Relaxed structures from a DFT study of Ga on Si's site at the intrinsic stacking fault on (111) in SiC (F-43m)

They can include metastable forms, forms that only their symmetry keeps from distorting, and reference structures, such as a clean host or a free molecule. Many lattices were held, and may come from another functional. Learned potentials proposed many of the starting structures, and made any amorphous part.

A periodic cell with the fault and a point defect at one site (132 C, 1 Ga and 131 Si atoms, charge -1), relaxed in r2SCAN:
264
Lattice="9.2362 -5.3325 0 0 10.6651 0 0 0 27.6685" pbc="T T T"
C 4.619 -2.666 1.877
C 7.698 -2.667 1.878
C 0.001 -0.001 1.877
C 3.08 0 1.878
C 6.159 -0.001 1.877
C 1.54 2.666 1.878
C 4.619 2.666 1.877
C 7.698 2.666 1.878
C 0.001 5.332 1.877
C 3.08 5.332 1.877
C 6.158 5.332 1.878
C 1.54 7.999 1.877
Si 6.158 -3.556 2.506
Si 1.54 -0.889 2.506
Si 4.619 -0.889 2.506
Si 7.698 -0.889 2.506
Si 0.001 1.777 2.506
Si 3.08 1.777 2.506
Si 6.158 1.777 2.506
Si 1.541 4.443 2.506
Si 4.619 4.443 2.506
Si 7.698 4.443 2.506
Si 0.001 7.11 2.506
Si 3.08 7.11 2.506
C 6.158 -3.556 4.389
C 1.54 -0.889 4.389
C 4.619 -0.889 4.389
C 7.698 -0.889 4.389
C 0.001 1.777 4.39
C 3.079 1.777 4.39
C 6.158 1.777 4.39
C 1.54 4.443 4.389
C 4.619 4.443 4.389
C 7.697 4.443 4.39
C 0.001 7.11 4.389
C 3.08 7.11 4.39
Si 7.698 -4.444 5.02
Si 3.08 -1.777 5.02
Si 6.158 -1.778 5.02
Si 1.54 0.888 5.021
Si 4.619 0.888 5.021
Si 7.698 0.888 5.02
Si 0.001 3.554 5.02
Si 3.079 3.554 5.021
Si 6.158 3.554 5.02
Si 1.54 6.221 5.02
Si 4.619 6.221 5.02
Si 0.001 8.887 5.02
C 7.698 -4.444 6.901
C 3.079 -1.778 6.902
C 6.158 -1.778 6.901
C 1.54 0.888 6.902
C 4.619 0.888 6.902
C 7.697 0.889 6.901
C 0.001 3.554 6.902
C 3.079 3.555 6.902
C 6.158 3.554 6.902
C 1.54 6.221 6.901
C 4.619 6.22 6.901
C 0.001 8.887 6.901
Si 4.619 -2.668 7.533
Si 7.697 -2.666 7.533
Si 0.001 -0.001 7.534
Si 3.079 0 7.536
Si 6.158 0 7.534
Si 1.541 2.665 7.536
Si 4.618 2.665 7.536
Si 7.698 2.666 7.533
Si 0 5.332 7.533
Si 3.079 5.332 7.534
Si 6.159 5.332 7.533
Si 1.54 7.998 7.533
C 7.696 -2.666 9.412
C 0.001 0 9.414
C 3.079 0 9.416
C 6.158 0 9.414
C 9.235 0 9.412
C 1.54 2.666 9.416
C 4.618 2.665 9.416
C 7.699 2.667 9.412
C 3.079 5.332 9.414
C 6.16 5.333 9.412
C 1.54 7.996 9.412
C 4.618 7.996 9.412
Si 6.158 -3.556 10.047
Si 9.235 -3.554 10.047
Si 4.618 -0.892 10.047
Si 7.696 -0.889 10.048
Si 6.16 1.779 10.047
Si 1.538 4.444 10.047
Si 4.621 4.444 10.047
Si 7.699 4.444 10.048
Si 0.001 7.11 10.047
Si 3.079 7.109 10.048
Si 1.541 9.773 10.047
Si 3.079 1.777 10.059
C 6.158 -3.555 11.926
C 9.231 -3.553 11.92
C 4.619 -0.895 11.92
C 7.697 -0.889 11.929
C 3.079 1.777 11.938
C 6.164 1.78 11.92
C 1.535 4.447 11.92
C 4.623 4.447 11.92
C 7.698 4.444 11.929
C 0 7.11 11.926
C 3.079 7.109 11.929
C 1.539 9.77 11.92
Si 7.696 -4.443 12.567
Si 3.079 -1.775 12.564
Si 6.158 -1.779 12.567
Si 1.529 0.882 12.571
Si 4.63 0.882 12.571
Si 7.699 0.889 12.567
Si 0.003 3.553 12.565
Si 3.079 3.567 12.571
Si 6.156 3.553 12.565
Si 1.538 6.222 12.567
Si 4.62 6.222 12.567
Si 0.001 8.886 12.567
C 1.449 0.835 14.418
C 4.709 0.836 14.418
C 3.079 3.659 14.418
C 3.079 -1.772 14.453
C 6.17 -1.792 14.455
C 7.715 0.885 14.456
C 9.225 3.54 14.455
C 0.005 3.552 14.453
C 6.153 3.552 14.454
C 1.533 6.238 14.455
C 4.625 6.238 14.455
C 7.679 6.218 14.455
Si 6.158 -3.556 15.084
Si 9.233 -3.57 15.075
Si 4.633 -0.885 15.075
Si 7.703 -0.893 15.08
Ga 3.079 1.777 15.096
Si 6.161 1.762 15.075
Si 7.692 4.44 15.08
Si 1.551 4.453 15.075
Si 4.607 4.454 15.075
Si 0 7.109 15.084
Si 3.079 7.116 15.08
Si 1.525 9.78 15.075
C 6.158 -3.555 16.981
C 1.538 -0.887 16.977
C 4.621 -0.887 16.977
C 7.699 -0.89 16.977
C 0.001 1.774 16.977
C 6.157 1.775 16.978
C 1.543 4.444 16.977
C 4.616 4.444 16.977
C 7.696 4.443 16.977
C 0.001 7.11 16.981
C 3.079 7.111 16.977
C 3.079 1.777 17.095
Si 7.7 -4.444 17.598
Si 3.079 -1.773 17.594
Si 6.157 -1.776 17.598
Si 1.547 0.892 17.615
Si 4.612 0.892 17.615
Si 7.695 0.888 17.598
Si 3.079 3.546 17.615
Si 0.005 3.552 17.594
Si 6.154 3.552 17.594
Si 1.541 6.218 17.598
Si 4.618 6.219 17.598
Si 0.002 8.889 17.598
C 3.079 -1.776 19.49
C 6.16 -1.778 19.493
C 1.529 0.882 19.511
C 4.629 0.882 19.511
C 7.699 0.886 19.493
C 0.002 3.554 19.49
C 3.079 3.566 19.511
C 6.157 3.554 19.49
C 9.235 3.554 19.493
C 1.541 6.223 19.493
C 4.618 6.223 19.493
C 7.696 6.219 19.493
Si 4.619 -2.665 20.112
Si 7.699 -2.668 20.112
Si 3.079 0.001 20.118
Si 6.162 -0.002 20.122
Si 1.541 2.665 20.118
Si 4.618 2.665 20.118
Si 7.696 2.665 20.112
Si 0.002 5.331 20.112
Si 3.079 5.336 20.122
Si 6.156 5.331 20.112
Si 9.233 5.33 20.122
Si 1.54 8 20.112
C 4.619 -2.666 22.007
C 7.698 -2.667 22.007
C 3.079 -0.001 22.012
C 6.162 -0.003 22.014
C 1.539 2.666 22.012
C 4.619 2.666 22.011
C 7.697 2.665 22.007
C 0.002 5.332 22.007
C 3.08 5.337 22.013
C 6.157 5.332 22.007
C 9.233 5.33 22.014
C 1.54 7.999 22.007
Si 6.158 -3.556 22.628
Si 1.539 -0.889 22.632
Si 4.62 -0.889 22.631
Si 7.7 -0.89 22.632
Si 0 1.776 22.631
Si 3.079 1.777 22.631
Si 6.158 1.776 22.631
Si 1.541 4.444 22.631
Si 4.618 4.444 22.631
Si 7.695 4.442 22.632
Si 0.001 7.11 22.628
Si 3.08 7.112 22.632
C 6.158 -3.555 24.52
C 1.54 -0.889 24.522
C 4.62 -0.889 24.522
C 7.699 -0.89 24.522
C 0 1.777 24.522
C 3.079 1.777 24.522
C 6.159 1.777 24.522
C 1.54 4.444 24.522
C 4.619 4.444 24.522
C 7.696 4.442 24.522
C 0.001 7.11 24.52
C 3.08 7.111 24.522
Si 7.697 -4.445 25.145
Si 3.08 -1.777 25.146
Si 6.159 -1.778 25.145
Si 1.54 0.888 25.146
Si 4.619 0.888 25.146
Si 7.698 0.888 25.145
Si 0.002 3.554 25.146
Si 3.08 3.555 25.146
Si 6.158 3.554 25.146
Si 1.54 6.222 25.145
Si 4.619 6.222 25.145
Si 0 8.887 25.145
C 7.697 -4.444 27.033
C 3.08 -1.777 27.034
C 6.159 -1.778 27.034
C 1.54 0.888 27.034
C 4.619 0.888 27.034
C 7.698 0.888 27.034
C 0.001 3.554 27.034
C 3.079 3.555 27.034
C 6.158 3.554 27.034
C 1.54 6.221 27.034
C 4.619 6.221 27.034
C 0.001 8.887 27.034
Si 4.619 -2.666 27.66
Si 7.698 -2.667 27.66
Si 0.001 -0.001 27.66
Si 3.08 0 27.66
Si 6.159 0 27.66
Si 1.54 2.666 27.66
Si 4.619 2.666 27.66
Si 7.698 2.666 27.66
Si 0.001 5.332 27.66
Si 3.08 5.332 27.66
Si 6.158 5.332 27.66
Si 1.54 7.999 27.66

A periodic cell with the fault and a point defect at one site (132 C, 1 Ga and 131 Si atoms, charge -1), relaxed in r2SCAN:
264
Lattice="9.2362 -5.3325 0 0 10.6651 0 0 0 27.6685" pbc="T T T"
C 4.619 -2.666 1.876
C 7.698 -2.667 1.877
C 0.001 0 1.876
C 3.079 0 1.876
C 6.158 0 1.876
C 1.54 2.666 1.876
C 4.619 2.666 1.876
C 7.698 2.666 1.876
C 0 5.332 1.876
C 3.079 5.332 1.876
C 6.158 5.332 1.876
C 1.54 7.999 1.877
Si 6.158 -3.555 2.507
Si 1.54 -0.889 2.507
Si 4.618 -0.889 2.506
Si 7.697 -0.889 2.507
Si 0.001 1.777 2.507
Si 3.079 1.777 2.507
Si 6.158 1.777 2.507
Si 1.54 4.443 2.506
Si 4.619 4.444 2.507
Si 7.698 4.444 2.506
Si 0 7.11 2.507
Si 3.079 7.11 2.507
C 6.158 -3.555 4.389
C 1.54 -0.889 4.389
C 4.618 -0.888 4.387
C 7.697 -0.889 4.389
C 0.001 1.777 4.389
C 3.079 1.777 4.389
C 6.158 1.778 4.389
C 1.54 4.443 4.387
C 4.619 4.444 4.389
C 7.698 4.444 4.387
C 0.001 7.11 4.389
C 3.079 7.11 4.389
Si 7.698 -4.444 5.022
Si 3.079 -1.777 5.022
Si 6.156 -1.777 5.02
Si 1.54 0.889 5.023
Si 4.618 0.889 5.022
Si 7.698 0.889 5.022
Si 0.001 3.555 5.022
Si 3.079 3.555 5.021
Si 6.16 3.556 5.02
Si 1.54 6.219 5.02
Si 4.619 6.221 5.022
Si 0.001 8.888 5.022
C 7.698 -4.443 6.901
C 3.078 -1.777 6.901
C 6.154 -1.775 6.898
C 1.54 0.889 6.903
C 4.618 0.889 6.901
C 7.697 0.889 6.903
C 0 3.554 6.901
C 3.08 3.554 6.901
C 6.162 3.557 6.898
C 1.54 6.217 6.898
C 4.619 6.221 6.903
C 0.001 8.888 6.901
Si 4.616 -2.665 7.536
Si 7.692 -2.663 7.531
Si 0.002 0.001 7.541
Si 3.078 0 7.54
Si 6.156 0.001 7.536
Si 1.54 2.665 7.54
Si 4.624 2.669 7.531
Si 7.699 2.667 7.536
Si 0.001 5.33 7.536
Si 3.079 5.33 7.536
Si 6.16 5.334 7.536
Si 1.54 7.993 7.531
C 4.614 -2.665 9.417
C 7.687 -2.66 9.401
C 0.003 0.001 9.418
C 3.078 0.001 9.418
C 6.155 0.003 9.416
C 1.54 2.664 9.418
C 4.629 2.673 9.401
C 7.701 2.667 9.417
C -0.001 5.328 9.417
C 3.08 5.329 9.417
C 6.161 5.335 9.416
C 1.54 7.987 9.401
Si 6.156 -3.551 10.048
Si 7.692 -0.889 10.048
Si 6.16 1.782 10.048
Si 4.623 4.444 10.048
Si 0.003 7.106 10.048
Si 3.077 7.106 10.048
Si 9.224 -3.547 10.054
Si 4.613 -0.886 10.051
Si 3.092 1.785 10.054
Si 1.54 4.437 10.051
Si 7.703 4.447 10.051
Si 1.54 9.761 10.054
C 9.147 -3.503 11.895
C 4.613 -0.886 11.933
C 7.684 -0.876 11.932
C 3.17 1.83 11.895
C 6.175 1.783 11.932
C 9.232 1.76 11.932
C 1.54 4.438 11.934
C 7.703 4.447 11.934
C 4.632 4.457 11.932
C 3.084 7.092 11.932
C 6.141 7.115 11.932
C 1.54 9.672 11.896
Si 7.694 -4.428 12.554
Si 6.151 -1.773 12.56
Si 9.221 -1.782 12.554
Ga 1.54 0.889 12.564
Si 4.623 0.905 12.554
Si 7.697 0.889 12.56
Si 3.095 3.551 12.553
Si 6.165 3.559 12.56
Si 1.54 6.213 12.56
Si 4.619 6.221 12.56
Si 0.012 8.877 12.553
Si 3.068 8.876 12.554
C 7.698 -4.442 14.455
C 6.157 -1.777 14.457
C 4.618 0.891 14.456
C 7.697 0.889 14.457
C -0.001 3.553 14.456
C 3.081 3.553 14.455
C 6.159 3.556 14.457
C 1.54 6.22 14.457
C 4.619 6.221 14.457
C 0.003 8.887 14.455
C 3.077 8.887 14.456
C 1.54 0.889 14.568
Si 6.16 -3.556 15.08
Si 1.54 -0.88 15.096
Si 4.615 -0.886 15.078
Si 7.699 -0.89 15.08
Si 0.008 1.773 15.096
Si 3.072 1.773 15.096
Si 6.156 1.777 15.081
Si 1.54 4.439 15.078
Si 4.617 4.442 15.08
Si 7.702 4.446 15.078
Si 0.001 7.112 15.08
Si 3.079 7.112 15.08
C 6.156 -3.555 16.979
C 9.227 -3.55 16.996
C 4.617 -0.888 16.98
C 7.696 -0.888 16.98
C 3.089 1.783 16.997
C 6.16 1.778 16.98
C 1.54 4.441 16.98
C 4.62 4.445 16.98
C 7.699 4.445 16.98
C 0 7.108 16.98
C 3.079 7.108 16.98
C 1.54 9.765 16.997
Si 7.696 -4.442 17.604
Si 6.156 -1.777 17.598
Si 9.235 -1.777 17.604
Si 1.54 0.889 17.597
Si 4.62 0.891 17.604
Si 7.697 0.889 17.599
Si 3.082 3.555 17.604
Si 6.16 3.556 17.598
Si 1.54 6.219 17.598
Si 4.619 6.221 17.599
Si 0.001 8.885 17.604
Si 3.079 8.885 17.604
C 3.081 -1.779 19.496
C 6.159 -1.778 19.492
C 1.54 0.889 19.494
C 4.621 0.888 19.496
C 7.697 0.889 19.492
C 0.001 3.557 19.496
C 3.08 3.558 19.496
C 6.158 3.555 19.492
C 9.234 3.554 19.496
C 1.54 6.222 19.492
C 4.619 6.221 19.493
C 7.695 6.22 19.496
Si 4.62 -2.667 20.117
Si 7.698 -2.667 20.116
Si 0.001 0 20.116
Si 3.079 0 20.116
Si 6.159 -0.001 20.117
Si 1.54 2.666 20.116
Si 4.619 2.666 20.116
Si 7.696 2.666 20.117
Si 0.001 5.333 20.116
Si 3.079 5.334 20.117
Si 6.157 5.332 20.117
Si 1.54 7.999 20.116
C 4.619 -2.667 22.007
C 7.697 -2.666 22.007
C 0 0 22.007
C 3.079 0 22.007
C 6.159 -0.001 22.007
C 1.54 2.666 22.007
C 4.619 2.666 22.007
C 7.697 2.666 22.008
C 0.001 5.333 22.007
C 3.079 5.333 22.008
C 6.157 5.332 22.008
C 1.54 7.999 22.007
Si 6.158 -3.555 22.631
Si 1.54 -0.889 22.631
Si 4.619 -0.889 22.631
Si 7.698 -0.889 22.631
Si 0.001 1.777 22.631
Si 3.079 1.778 22.631
Si 6.158 1.777 22.631
Si 1.54 4.444 22.631
Si 4.618 4.444 22.631
Si 7.697 4.444 22.631
Si 0 7.11 22.631
Si 3.079 7.11 22.631
C 6.158 -3.555 24.52
C 1.54 -0.889 24.52
C 4.619 -0.889 24.52
C 7.697 -0.889 24.52
C 0 1.777 24.52
C 3.079 1.777 24.52
C 6.158 1.777 24.52
C 1.54 4.444 24.52
C 4.619 4.444 24.52
C 7.697 4.444 24.52
C 0 7.11 24.52
C 3.079 7.11 24.52
Si 7.697 -4.444 25.146
Si 3.079 -1.778 25.146
Si 6.158 -1.778 25.146
Si 1.54 0.889 25.146
Si 4.619 0.889 25.146
Si 7.698 0.888 25.146
Si 0.001 3.555 25.146
Si 3.079 3.555 25.146
Si 6.158 3.555 25.146
Si 1.54 6.221 25.146
Si 4.619 6.221 25.146
Si 0.001 8.887 25.146
C 7.697 -4.444 27.032
C 3.079 -1.777 27.032
C 6.158 -1.778 27.032
C 1.54 0.889 27.032
C 4.619 0.889 27.032
C 7.697 0.889 27.032
C 0.001 3.554 27.032
C 3.079 3.555 27.032
C 6.158 3.555 27.032
C 1.54 6.221 27.032
C 4.619 6.221 27.032
C 0.001 8.887 27.032
Si 4.619 -2.666 27.66
Si 7.697 -2.666 27.661
Si 0.001 0 27.66
Si 3.079 0 27.661
Si 6.158 0 27.661
Si 1.54 2.666 27.66
Si 4.619 2.666 27.661
Si 7.698 2.666 27.661
Si 0 5.332 27.66
Si 3.079 5.332 27.661
Si 6.158 5.333 27.661
Si 1.54 7.999 27.661

A periodic cell with the fault and a point defect at one site (132 C, 1 Ga and 131 Si atoms, charge -1), relaxed in r2SCAN:
264
Lattice="9.2362 -5.3325 0 0 10.6651 0 0 0 27.6685" pbc="T T T"
C 4.619 -2.667 1.879
C 7.698 -2.667 1.88
C 0 -0.001 1.879
C 3.079 -0.001 1.879
C 6.158 -0.001 1.879
C 1.54 2.666 1.88
C 4.618 2.665 1.88
C 7.697 2.665 1.879
C 0.001 5.332 1.879
C 3.079 5.332 1.879
C 6.158 5.332 1.879
C 1.54 7.998 1.88
Si 6.158 -3.556 2.505
Si 1.54 -0.889 2.506
Si 4.619 -0.89 2.505
Si 7.698 -0.89 2.505
Si 0.001 1.776 2.506
Si 3.079 1.776 2.506
Si 6.158 1.777 2.505
Si 1.54 4.443 2.505
Si 4.619 4.443 2.505
Si 7.697 4.443 2.505
Si 0.001 7.109 2.505
Si 3.08 7.11 2.505
C 6.158 -3.556 4.391
C 1.54 -0.889 4.391
C 4.619 -0.89 4.391
C 7.698 -0.89 4.391
C 0.001 1.777 4.391
C 3.079 1.777 4.391
C 6.158 1.776 4.391
C 1.54 4.443 4.391
C 4.618 4.443 4.391
C 7.697 4.443 4.391
C 0.001 7.109 4.391
C 3.079 7.109 4.391
Si 7.698 -4.445 5.019
Si 3.079 -1.778 5.019
Si 6.158 -1.778 5.019
Si 1.54 0.888 5.02
Si 4.618 0.888 5.019
Si 7.697 0.888 5.019
Si 0.001 3.554 5.019
Si 3.079 3.554 5.019
Si 6.158 3.554 5.019
Si 1.54 6.221 5.019
Si 4.619 6.22 5.019
Si 0.001 8.887 5.019
C 7.698 -4.445 6.903
C 3.079 -1.778 6.903
C 6.158 -1.778 6.903
C 1.54 0.888 6.903
C 4.618 0.888 6.903
C 7.697 0.888 6.902
C 0.001 3.554 6.903
C 3.079 3.554 6.903
C 6.158 3.554 6.903
C 1.54 6.221 6.903
C 4.619 6.22 6.902
C 0 8.887 6.903
Si 4.619 -2.667 7.533
Si 7.698 -2.667 7.533
Si 0.001 -0.001 7.534
Si 3.079 -0.001 7.534
Si 6.158 -0.001 7.533
Si 1.54 2.665 7.534
Si 4.618 2.665 7.534
Si 7.697 2.665 7.533
Si 0 5.332 7.533
Si 3.08 5.332 7.533
Si 6.158 5.332 7.533
Si 1.54 7.998 7.533
C 7.698 -2.667 9.415
C 0 -0.001 9.415
C 3.079 -0.001 9.415
C 6.158 -0.001 9.414
C 1.54 2.665 9.415
C 4.618 2.665 9.415
C 7.697 2.665 9.414
C 0 5.331 9.413
C 3.079 5.332 9.414
C 6.158 5.332 9.413
C 1.54 7.998 9.415
C 4.618 7.998 9.414
Si 6.158 -3.556 10.046
Si 1.54 -0.889 10.049
Si 4.619 -0.89 10.046
Si 7.697 -0.889 10.046
Si 0.001 1.776 10.049
Si 3.078 1.776 10.049
Si 6.158 1.777 10.046
Si 1.54 4.444 10.046
Si 4.619 4.443 10.046
Si 7.697 4.443 10.046
Si 0 7.109 10.046
Si 3.079 7.109 10.046
C 6.157 -3.555 11.925
C 1.54 -0.889 11.928
C 4.619 -0.89 11.923
C 7.696 -0.889 11.925
C 0 1.777 11.928
C 3.079 1.777 11.928
C 6.159 1.778 11.925
C 1.54 4.444 11.923
C 4.619 4.444 11.925
C 7.696 4.442 11.923
C 0 7.108 11.925
C 3.079 7.108 11.925
Si 3.081 -1.779 12.564
Si 6.158 -1.778 12.565
Si 1.54 0.888 12.577
Si 4.62 0.887 12.563
Si 7.697 0.888 12.565
Si 0 3.556 12.563
Si 3.079 3.556 12.564
Si 6.157 3.554 12.565
Si 9.235 3.554 12.564
Si 1.539 6.221 12.565
Si 4.618 6.221 12.565
Si 7.695 6.22 12.564
C 4.624 0.885 14.442
C 7.697 0.888 14.448
C -0.001 3.56 14.442
C 3.08 3.56 14.442
C 9.231 3.55 14.442
C 4.618 6.22 14.448
C 7.691 6.218 14.442
C 3.084 8.883 14.442
C 6.159 -1.779 14.451
C 1.54 0.888 14.461
C 6.157 3.554 14.451
C 1.54 6.222 14.451
Si 9.225 -3.549 15.093
Si 4.617 -0.889 15.086
Si 7.697 -0.888 15.089
Si 3.091 1.783 15.093
Si 6.159 1.776 15.089
Si 9.235 1.776 15.089
Si 1.54 4.441 15.086
Si 4.618 4.445 15.089
Si 7.699 4.444 15.086
Si 3.08 7.109 15.089
Si 6.156 7.108 15.089
Si 1.54 9.762 15.093
C 9.146 -3.503 16.939
C 3.17 1.829 16.94
C 1.54 9.671 16.94
C 4.615 -0.887 16.975
C 7.686 -0.876 16.978
C 6.175 1.779 16.978
C 9.23 1.761 16.978
C 1.54 4.438 16.975
C 7.701 4.445 16.975
C 4.629 4.456 16.978
C 3.085 7.093 16.978
C 6.141 7.112 16.978
Si 7.695 -4.431 17.593
Si 6.153 -1.775 17.598
Si 9.224 -1.782 17.593
Ga 1.54 0.888 17.613
Si 4.622 0.901 17.593
Si 7.697 0.888 17.602
Si 3.092 3.55 17.593
Si 6.163 3.557 17.598
Si 1.54 6.215 17.598
Si 4.619 6.221 17.602
Si 0.01 8.878 17.593
Si 3.069 8.878 17.593
C 7.698 -4.445 19.49
C 3.079 -1.777 19.49
C 6.158 -1.778 19.49
C 4.618 0.887 19.49
C 7.697 0.888 19.493
C 0.002 3.553 19.49
C 3.078 3.554 19.49
C 6.158 3.554 19.49
C 1.54 6.22 19.49
C 4.619 6.22 19.493
C 0 8.888 19.49
C 1.54 0.888 19.61
Si 4.616 -2.665 20.112
Si 7.7 -2.669 20.11
Si 0.008 0.004 20.129
Si 3.072 0.004 20.129
Si 6.155 0 20.112
Si 1.54 2.657 20.129
Si 4.616 2.664 20.11
Si 7.7 2.668 20.112
Si 0.001 5.328 20.112
Si 3.078 5.328 20.112
Si 6.161 5.333 20.112
Si 1.54 8.001 20.11
C 4.62 -2.667 22.007
C 7.698 -2.668 22.006
C 3.09 -0.007 22.026
C 6.159 -0.002 22.008
C 1.54 2.678 22.026
C 4.618 2.665 22.006
C 7.696 2.665 22.007
C 0.001 5.333 22.007
C 3.079 5.333 22.008
C 6.157 5.33 22.007
C 9.226 5.326 22.025
C 1.54 7.999 22.006
Si 6.159 -3.557 22.627
Si 1.54 -0.888 22.632
Si 4.622 -0.891 22.636
Si 7.699 -0.89 22.627
Si 0.002 1.776 22.632
Si 3.078 1.776 22.632
Si 6.157 1.776 22.627
Si 1.54 4.447 22.636
Si 4.617 4.443 22.627
Si 7.694 4.441 22.636
Si 0 7.11 22.627
Si 3.079 7.111 22.627
C 6.159 -3.556 24.521
C 4.623 -0.892 24.528
C 7.699 -0.89 24.521
C 0 1.777 24.526
C 3.08 1.777 24.526
C 6.158 1.776 24.521
C 1.54 4.448 24.528
C 4.618 4.443 24.521
C 7.693 4.441 24.528
C 0.001 7.11 24.521
C 3.08 7.11 24.521
C 1.54 9.775 24.525
Si 3.08 -1.778 25.146
Si 6.16 -1.78 25.146
Si 1.54 0.888 25.146
Si 4.619 0.887 25.146
Si 7.698 0.888 25.143
Si 0.001 3.555 25.146
Si 3.079 3.555 25.146
Si 6.156 3.553 25.146
Si 1.54 6.223 25.146
Si 4.619 6.221 25.143
Si 7.697 6.22 25.145
Si 0 8.887 25.146
C 7.697 -4.445 27.036
C 3.08 -1.778 27.036
C 6.16 -1.779 27.037
C 1.54 0.888 27.036
C 4.619 0.887 27.036
C 7.697 0.888 27.034
C 0.001 3.555 27.036
C 3.079 3.555 27.036
C 6.157 3.553 27.036
C 1.54 6.222 27.036
C 4.619 6.22 27.034
C 0 8.886 27.036
Si 4.619 -2.667 27.659
Si 7.698 -2.668 27.661
Si 0 -0.001 27.659
Si 3.079 -0.001 27.66
Si 6.159 -0.001 27.659
Si 1.54 2.666 27.66
Si 4.618 2.665 27.66
Si 7.697 2.665 27.659
Si 0.001 5.332 27.659
Si 3.079 5.332 27.659
Si 6.158 5.331 27.659
Si 1.54 7.999 27.66
